Relaxed point defects in TiWO4 (P2/m)

Each is one defect in a periodic cell, named by the atoms that it adds and removes. Nearby atoms may have rearranged, and its site needn't be the most stable one. Unless it was free, the lattice is the bulk crystal's, which may come from another functional.

One O vacancy (O71Ti18W18), relaxed in r2SCAN+U:
107
Lattice="9.4058 0.0014 -0.0252 4.7015 -8.9752 -0.0078 4.7502 -17.9441 -14.1273" pbc="T T T"
Ti 13.991 -23.704 -13.985
Ti 9.283 -18.181 -13.973
O 13.381 -25.424 -13.323
O 17.97 -25.468 -13.161
O 8.557 -22.4 -13.172
O 13.237 -22.358 -13.159
O 8.512 -19.524 -13.154
O 13.278 -19.425 -13.225
O 10.971 -23.934 -12.793
O 15.61 -23.938 -12.84
O 10.916 -20.95 -12.761
O 15.605 -20.93 -12.766
O 6.258 -17.935 -12.775
O 10.897 -17.948 -12.824
Ti 16.512 -22.432 -11.908
Ti 11.815 -19.455 -11.895
Ti 7.137 -16.46 -11.911
Ti 11.736 -16.459 -11.911
Ti 11.687 -22.44 -11.809
Ti 6.965 -19.451 -11.807
O 8.025 -17.95 -10.954
O 12.686 -14.972 -10.951
O 8.026 -14.948 -10.955
O 7.969 -20.923 -10.911
O 12.683 -20.945 -10.928
O 12.683 -17.935 -10.949
O 10.44 -19.433 -10.531
O 15.07 -19.408 -10.481
O 10.404 -16.451 -10.497
O 5.776 -16.44 -10.547
O 5.665 -13.485 -10.463
O 10.435 -13.456 -10.52
W 14.109 -17.849 -9.553
W 14.111 -15.052 -9.552
W 14.118 -20.989 -9.536
W 9.404 -20.891 -9.533
W 9.425 -17.98 -9.526
W 9.422 -14.941 -9.525
O 13.174 -19.424 -8.588
O 13.171 -13.485 -8.584
O 8.382 -19.442 -8.512
O 8.439 -16.472 -8.527
O 13.059 -16.467 -8.505
O 8.384 -13.499 -8.523
O 10.765 -17.973 -8.06
O 15.447 -17.925 -8.084
O 6.042 -15.008 -8.051
O 10.764 -14.954 -8.063
O 6.07 -11.969 -8.092
O 10.766 -11.981 -8.074
W 7.106 -16.464 -7.065
W 7.039 -13.469 -7.064
W 11.838 -13.458 -7.121
W 7.135 -10.487 -7.121
W 11.745 -10.452 -7.068
W 11.741 -16.449 -7.041
O 12.812 -14.953 -6.097
O 8.115 -14.925 -6.093
O 8.116 -11.99 -6.115
O 12.824 -11.921 -6.126
O 3.407 -8.993 -6.058
O 8.107 -8.966 -6.101
O 10.509 -13.424 -5.676
O 5.82 -10.485 -5.67
O 5.713 -13.43 -5.581
O 10.413 -10.482 -5.583
O 5.703 -7.483 -5.571
O 10.473 -7.457 -5.616
W 9.428 -12.059 -4.625
W 4.741 -11.877 -4.609
W 4.787 -9.101 -4.627
W 9.433 -8.939 -4.618
W 9.438 -6.007 -4.617
W 4.776 -5.873 -4.633
O 13.176 -13.449 -3.694
O 8.472 -10.513 -3.664
O 3.848 -7.487 -3.737
O 8.377 -7.496 -3.671
O 8.368 -13.507 -3.622
O 13.088 -10.458 -3.636
O 6.141 -11.962 -3.181
O 10.833 -12.043 -3.244
O 6.184 -9.031 -3.208
O 6.167 -5.978 -3.206
O 10.779 -8.826 -3.146
O 10.808 -6.039 -3.145
Ti 11.995 -7.49 -2.488
Ti 7.14 -10.459 -2.293
Ti 7.07 -7.43 -2.257
Ti 7.128 -4.405 -2.301
Ti 11.68 -10.453 -2.23
Ti 2.289 -4.498 -2.197
O 7.999 -8.977 -1.37
O 8.005 -6.008 -1.367
O 3.223 -3.031 -1.351
O 12.591 -8.852 -1.32
O 3.178 -6.018 -1.341
O 7.992 -3.026 -1.338
O 5.615 -7.543 -0.965
O 5.637 -4.469 -0.959
O 10.26 -4.493 -0.886
O 0.904 -1.471 -0.919
O 5.521 -1.502 -0.87
Ti 9.435 -2.834 -0.083
Ti 4.659 -8.867 -0.012
Ti 4.694 -6.007 -0.01
Ti 4.734 -3.146 -0.05

One W vacancy (O72Ti18W17), relaxed in r2SCAN+U:
107
Lattice="9.4058 0.0014 -0.0252 4.7015 -8.9752 -0.0078 4.7502 -17.9441 -14.1273" pbc="T T T"
Ti 9.417 -23.934 -14.103
Ti 14.171 -23.899 -14.095
Ti 9.506 -20.957 -14.1
Ti 14.119 -20.92 -14.117
O 13.259 -25.427 -13.239
O 17.972 -25.406 -13.245
O 8.547 -22.443 -13.208
O 13.259 -22.416 -13.233
O 8.555 -19.44 -13.225
O 13.266 -19.449 -13.247
O 10.931 -23.912 -12.803
O 15.577 -23.898 -12.771
O 10.897 -20.967 -12.764
O 15.623 -20.941 -12.811
O 6.206 -17.945 -12.76
O 10.888 -17.937 -12.814
Ti 7.145 -19.446 -11.966
Ti 16.444 -22.45 -11.869
Ti 11.807 -19.352 -11.865
Ti 7.117 -16.469 -11.918
Ti 11.729 -22.454 -11.843
Ti 11.855 -16.512 -11.825
O 7.993 -20.932 -10.956
O 12.623 -17.946 -11.038
O 8.02 -14.957 -10.967
O 12.726 -20.937 -10.911
O 7.978 -17.942 -10.927
O 12.659 -14.943 -10.924
O 15.11 -19.568 -10.538
O 10.414 -19.437 -10.517
O 10.399 -16.458 -10.476
O 5.733 -16.266 -10.53
O 5.685 -13.525 -10.453
O 10.327 -13.354 -10.454
W 9.416 -20.931 -9.562
W 14.133 -20.698 -9.601
W 14.145 -15.161 -9.566
W 9.408 -17.954 -9.516
W 9.411 -14.955 -9.531
O 13.2 -13.514 -8.611
O 8.47 -13.409 -8.624
O 13.135 -19.619 -8.538
O 8.416 -19.451 -8.532
O 13.097 -16.275 -8.498
O 8.395 -16.44 -8.447
O 10.732 -12.01 -8.186
O 10.785 -17.972 -8.074
O 10.748 -14.939 -8.063
O 6.054 -11.976 -8.087
O 6.084 -15.017 -8.036
O 15.562 -17.972 -7.865
W 11.808 -13.438 -7.153
W 7.065 -16.493 -7.076
W 11.806 -16.438 -7.105
W 7.11 -13.442 -7.129
W 7.076 -10.489 -7.077
W 11.781 -10.543 -7.076
O 8.103 -14.918 -6.137
O 12.795 -14.91 -6.104
O 8.1 -11.954 -6.093
O 12.848 -11.999 -6.113
O 3.358 -8.991 -6.078
O 8.108 -8.969 -6.104
O 10.471 -13.428 -5.693
O 5.78 -13.443 -5.649
O 5.743 -10.473 -5.623
O 10.439 -10.505 -5.581
O 5.717 -7.456 -5.618
O 10.481 -7.427 -5.638
W 9.438 -12.01 -4.622
W 14.167 -11.999 -4.631
W 4.736 -8.975 -4.615
W 9.431 -8.973 -4.638
W 4.744 -5.936 -4.64
W 9.441 -5.937 -4.642
O 8.411 -13.486 -3.653
O 8.434 -10.475 -3.658
O 13.132 -10.491 -3.682
O 3.724 -7.47 -3.663
O 8.438 -7.469 -3.675
O 13.128 -13.464 -3.646
O 6.154 -11.971 -3.196
O 10.841 -11.978 -3.204
O 6.141 -8.974 -3.214
O 10.85 -8.974 -3.22
O 6.143 -5.977 -3.215
O 10.845 -5.976 -3.219
Ti 7.103 -10.472 -2.273
Ti 11.778 -10.476 -2.309
Ti 7.079 -7.466 -2.284
Ti 11.789 -7.464 -2.329
Ti 2.349 -4.477 -2.202
Ti 7.067 -4.495 -2.241
O 7.933 -8.966 -1.391
O 12.632 -8.974 -1.398
O 3.223 -5.987 -1.363
O 7.912 -5.987 -1.373
O 3.223 -2.994 -1.361
O 7.926 -2.988 -1.38
O 5.57 -7.486 -0.925
O 10.274 -7.469 -0.938
O 5.561 -4.483 -0.921
O 10.268 -4.494 -0.939
O 0.874 -1.485 -0.914
O 5.573 -1.503 -0.924
Ti 4.715 -8.976 -0.061
Ti 9.459 -8.947 -0.076

One Ti vacancy (O72Ti17W18), relaxed in r2SCAN+U:
107
Lattice="9.4058 0.0014 -0.0252 4.7015 -8.9752 -0.0078 4.7502 -17.9441 -14.1273" pbc="T T T"
Ti 14.124 -23.985 -14.083
Ti 9.488 -23.942 -14.134
Ti 14.193 -17.97 -14.079
Ti 9.382 -17.874 -14.085
O 13.344 -25.424 -13.262
O 17.932 -25.419 -13.232
O 8.505 -22.421 -13.238
O 13.268 -22.435 -13.218
O 13.2 -19.469 -13.238
O 8.546 -19.443 -13.199
O 10.823 -23.808 -12.86
O 10.915 -20.948 -12.756
O 6.096 -18.124 -12.778
O 15.59 -23.941 -12.725
O 15.58 -20.93 -12.748
O 10.893 -17.947 -12.722
Ti 11.736 -22.585 -12.001
Ti 16.546 -22.38 -11.961
Ti 7.081 -19.363 -11.959
Ti 11.757 -19.436 -11.937
Ti 11.851 -16.425 -11.9
O 7.994 -21.008 -10.901
O 12.765 -20.887 -10.857
O 12.699 -17.94 -10.944
O 12.694 -14.936 -10.925
O 8.071 -18.155 -10.785
O 8.108 -14.786 -10.821
O 5.785 -13.461 -10.511
O 10.432 -19.494 -10.424
O 15.082 -19.435 -10.412
O 10.39 -16.475 -10.407
O 10.412 -13.436 -10.392
O 5.602 -16.447 -10.342
W 14.085 -20.934 -9.57
W 9.382 -18.003 -9.584
W 14.197 -17.838 -9.622
W 9.371 -14.967 -9.583
W 4.681 -14.801 -9.472
W 4.718 -12.084 -9.514
O 13.205 -19.329 -8.579
O 13.139 -16.418 -8.552
O 8.51 -19.521 -8.495
O 8.489 -16.479 -8.546
O 8.494 -13.45 -8.502
O 13.051 -13.445 -8.44
O 10.749 -17.969 -8.108
O 15.53 -17.954 -8.102
O 6.074 -14.926 -8.069
O 10.717 -14.931 -8.07
O 6.108 -12.003 -8.062
O 10.694 -11.938 -8.081
W 7.078 -16.446 -7.066
W 11.764 -16.449 -7.101
W 11.782 -10.482 -7.089
W 7.089 -10.44 -7.097
W 7.086 -13.457 -7.043
W 11.694 -13.436 -7.028
O 8.105 -14.963 -6.094
O 12.747 -14.94 -6.086
O 12.771 -11.955 -6.075
O 8.108 -11.913 -6.107
O 3.4 -8.976 -6.091
O 8.099 -8.935 -6.1
O 10.433 -7.456 -5.654
O 5.729 -13.448 -5.608
O 10.367 -13.442 -5.573
O 5.753 -10.453 -5.646
O 10.443 -10.426 -5.638
O 5.726 -7.478 -5.631
W 9.409 -11.912 -4.593
W 14.137 -11.944 -4.631
W 4.729 -8.98 -4.615
W 9.431 -8.963 -4.62
W 4.714 -6.012 -4.578
W 9.416 -5.985 -4.626
O 8.412 -13.46 -3.654
O 13.115 -13.463 -3.666
O 13.124 -10.479 -3.658
O 8.392 -10.444 -3.642
O 3.695 -7.51 -3.638
O 8.415 -7.482 -3.637
O 6.135 -11.962 -3.206
O 10.836 -11.961 -3.219
O 6.129 -8.968 -3.195
O 10.827 -8.987 -3.212
O 6.133 -6.001 -3.194
O 10.825 -5.98 -3.225
Ti 7.07 -4.48 -2.287
Ti 7.03 -10.473 -2.249
Ti 11.762 -10.451 -2.248
Ti 7.066 -7.477 -2.242
Ti 11.762 -7.488 -2.248
Ti 2.355 -4.504 -2.248
O 12.601 -8.982 -1.383
O 3.205 -5.985 -1.379
O 7.905 -5.977 -1.361
O 3.214 -2.977 -1.365
O 7.915 -3.01 -1.375
O 7.902 -8.982 -1.349
O 5.531 -4.465 -0.957
O 5.55 -7.497 -0.906
O 10.285 -7.485 -0.94
O 10.287 -4.47 -0.923
O 0.831 -1.521 -0.928
O 5.577 -1.519 -0.912
Ti 4.728 -2.971 -0.063
Ti 9.399 -3.03 -0.045
